Relaxed structures from a DFT study of gaseous tBuNHNH2; name: tert-butylhydrazine

They can include metastable forms and fragments. An ion may have rearranged or come apart. Learned potentials proposed many of the starting structures.

The neutral form of the molecule with SMILES CC(C)(C)NN (4 C, 12 H and 2 N atoms, singlet), relaxed in ωB97X-D3(BJ):
18
pbc="F F F"
C -0.27 1.444 -0.215
C -0.257 -0.07 0.049
C -0.163 -0.345 1.551
C -1.52 -0.713 -0.53
N 0.878 -0.739 -0.621
N 2.132 -0.17 -0.278
H 0.634 1.919 0.195
H -0.317 1.653 -1.298
H -1.144 1.919 0.257
H 0.778 0.056 1.953
H -1.004 0.127 2.084
H -0.188 -1.428 1.742
H -1.597 -0.534 -1.616
H -1.51 -1.801 -0.36
H -2.421 -0.292 -0.058
H 0.729 -0.703 -1.626
H 2.833 -0.899 -0.316
H 2.406 0.575 -0.912

The cation of the molecule with SMILES CC(C)(C)NN (4 C, 12 H and 2 N atoms, charge +1, doublet), relaxed in ωB97X-D3(BJ):
18
pbc="F F F"
C 0.044 1.414 -0.526
C -0.276 0.023 0.025
C -0.358 0.023 1.558
C -1.543 -0.554 -0.609
N 0.819 -0.915 -0.364
N 2.087 -0.578 -0.322
H 0.904 1.885 -0.022
H 0.211 1.392 -1.614
H -0.817 2.069 -0.334
H 0.578 0.384 2.01
H -1.171 0.695 1.871
H -0.579 -0.982 1.949
H -1.481 -0.552 -1.707
H -1.733 -1.582 -0.261
H -2.406 0.058 -0.311
H 0.636 -1.915 -0.352
H 2.307 0.407 -0.405
H 2.777 -1.271 -0.585

The neutral form of the molecule with SMILES C[C](C)NN (3 C, 9 H and 2 N atoms, doublet), relaxed in ωB97X-D3(BJ):
14
pbc="F F F"
C -0.197 1.177 1.29
C 0.046 0.289 0.108
C 1.297 -0.536 0.074
N -1.115 -0.282 -0.438
N -1.072 -0.834 -1.739
H 0.687 1.799 1.501
H -0.418 0.598 2.211
H -1.05 1.856 1.12
H 1.252 -1.377 0.798
H 1.487 -0.974 -0.919
H 2.171 0.078 0.339
H -1.928 0.313 -0.358
H -0.412 -0.315 -2.314
H -0.748 -1.792 -1.674

The cation of the molecule with SMILES C[C](C)NN (3 C, 9 H and 2 N atoms, charge +1, singlet), relaxed in ωB97X-D3(BJ):
14
pbc="F F F"
C -0.538 1.129 1.242
C -0.011 0.144 0.26
C 1.327 -0.47 0.45
N -0.738 -0.144 -0.773
N -0.319 -1.047 -1.753
H 0.206 1.93 1.38
H -0.645 0.626 2.217
H -1.502 1.566 0.946
H 1.375 -1.477 0.017
H 2.064 0.156 -0.083
H 1.597 -0.472 1.514
H -1.644 0.31 -0.876
H -1.066 -1.712 -1.934
H -0.105 -0.54 -2.608

The anion of the molecule with SMILES C[C](C)NN (3 C, 9 H and 2 N atoms, charge -1, singlet), relaxed in ωB97X-D3(BJ):
14
pbc="F F F"
C -0.404 0.877 0.846
C -0.44 -0.627 0.882
C 0.721 -1.292 0.197
N -1.378 -1.335 1.393
N 0.484 1.04 -2.162
H -0.275 1.187 -0.225
H 0.489 1.243 1.383
H -1.306 1.318 1.303
H 0.579 -2.382 0.159
H 0.82 -0.838 -0.814
H 1.656 -1.06 0.737
H -2.088 -0.714 1.787
H -0.064 0.884 -3.014
H 1.205 1.699 -2.473

The neutral form of the molecule with SMILES CC(C)(C)[N]N (4 C, 11 H and 2 N atoms, doublet), relaxed in ωB97X-D3(BJ):
17
pbc="F F F"
C 0.779 -1.198 -0.166
C -0.177 0.009 -0.161
C -0.884 0.128 1.2
C -1.217 -0.162 -1.273
N 0.532 1.257 -0.483
N 1.488 1.553 0.414
H 1.509 -1.165 0.66
H 0.209 -2.132 -0.048
H 1.333 -1.248 -1.116
H -0.162 0.236 2.024
H -1.544 1.009 1.21
H -1.494 -0.768 1.395
H -1.89 0.709 -1.298
H -0.721 -0.235 -2.253
H -1.819 -1.07 -1.114
H 2.11 2.28 0.095
H 1.948 0.799 0.913

The cation of the molecule with SMILES CC(C)(C)[N]N (4 C, 11 H and 2 N atoms, charge +1, singlet), relaxed in ωB97X-D3(BJ):
17
pbc="F F F"
C 0.423 -1.47 -0.665
C -0.066 -0.093 -0.172
C -0.649 -0.154 1.235
C -1.048 0.526 -1.188
N 1.128 0.756 -0.292
N 1.543 1.322 0.712
H 1.154 -1.909 0.031
H -0.448 -2.138 -0.721
H 0.875 -1.395 -1.664
H 0.051 -0.596 1.965
H -0.999 0.83 1.592
H -1.531 -0.808 1.218
H -1.377 1.526 -0.869
H -0.593 0.595 -2.186
H -1.929 -0.129 -1.248
H 2.375 1.911 0.621
H 1.09 1.226 1.631

The anion of the molecule with SMILES CC(C)(C)[N]N (4 C, 11 H and 2 N atoms, charge -1, singlet), relaxed in ωB97X-D3(BJ):
17
pbc="F F F"
C 0.679 -1.316 -0.114
C -0.15 -0.006 -0.177
C -0.9 0.143 1.174
C -1.192 -0.145 -1.296
N 0.643 1.158 -0.523
N 1.659 1.344 0.511
H 1.473 -1.204 0.643
H 0.07 -2.206 0.145
H 1.16 -1.49 -1.093
H -0.163 0.309 1.977
H -1.562 1.026 1.127
H -1.51 -0.746 1.434
H -1.798 0.774 -1.35
H -0.677 -0.262 -2.265
H -1.862 -1.012 -1.136
H 1.558 2.286 0.885
H 2.571 1.347 0.058

The neutral form of the molecule with SMILES [CH2]C(C)(C)NN (4 C, 11 H and 2 N atoms, doublet), relaxed in ωB97X-D3(BJ):
17
pbc="F F F"
C 0.028 1.501 -0.302
C -0.198 0.023 -0.114
C -1.267 -0.467 -1.106
C -0.643 -0.28 1.321
N 1.021 -0.764 -0.414
N 2.196 -0.365 0.273
H -0.421 2.243 0.366
H 0.511 1.86 -1.218
H -2.224 0.048 -0.936
H -1.416 -1.552 -0.989
H -0.956 -0.269 -2.146
H -1.579 0.251 1.555
H -0.807 -1.361 1.444
H 0.117 0.043 2.049
H 1.224 -0.696 -1.405
H 2.226 -0.852 1.16
H 2.188 0.636 0.462

The cation of the molecule with SMILES [CH2]C(C)(C)NN (4 C, 11 H and 2 N atoms, charge +1, singlet), relaxed in ωB97X-D3(BJ):
17
pbc="F F F"
C -1.068 0.57 -0.594
C 0.238 0.268 0.065
C -2.109 -0.538 -0.37
C 0.314 0.001 1.523
N 1.298 0.218 -0.678
N 2.566 -0.07 -0.163
H -1.426 1.514 -0.148
H -0.917 0.755 -1.67
H -3.042 -0.263 -0.881
H -2.339 -0.672 0.697
H -1.766 -1.499 -0.781
H -0.504 0.513 2.046
H 0.183 -1.085 1.678
H 1.294 0.277 1.932
H 1.2 0.392 -1.677
H 3.229 0.616 -0.512
H 2.849 -0.998 -0.468

The anion of the molecule with SMILES [CH2]C(C)(C)NN (4 C, 11 H and 2 N atoms, charge -1, singlet), relaxed in ωB97X-D3(BJ):
17
pbc="F F F"
C 0.218 1.367 -0.681
C -0.102 -0.021 -0.157
C -0.661 -1.005 -1.202
C -1.088 0.05 1.018
N 1.14 -0.735 0.376
N 1.985 0.157 1.108
H -0.619 2.075 -0.526
H 0.466 1.346 -1.763
H -1.633 -0.645 -1.576
H -0.786 -2.025 -0.789
H 0.023 -1.064 -2.068
H -2.069 0.421 0.674
H -1.222 -0.942 1.485
H -0.72 0.753 1.784
H 1.684 -0.973 -0.448
H 1.641 0.151 2.064
H 1.742 1.091 0.701
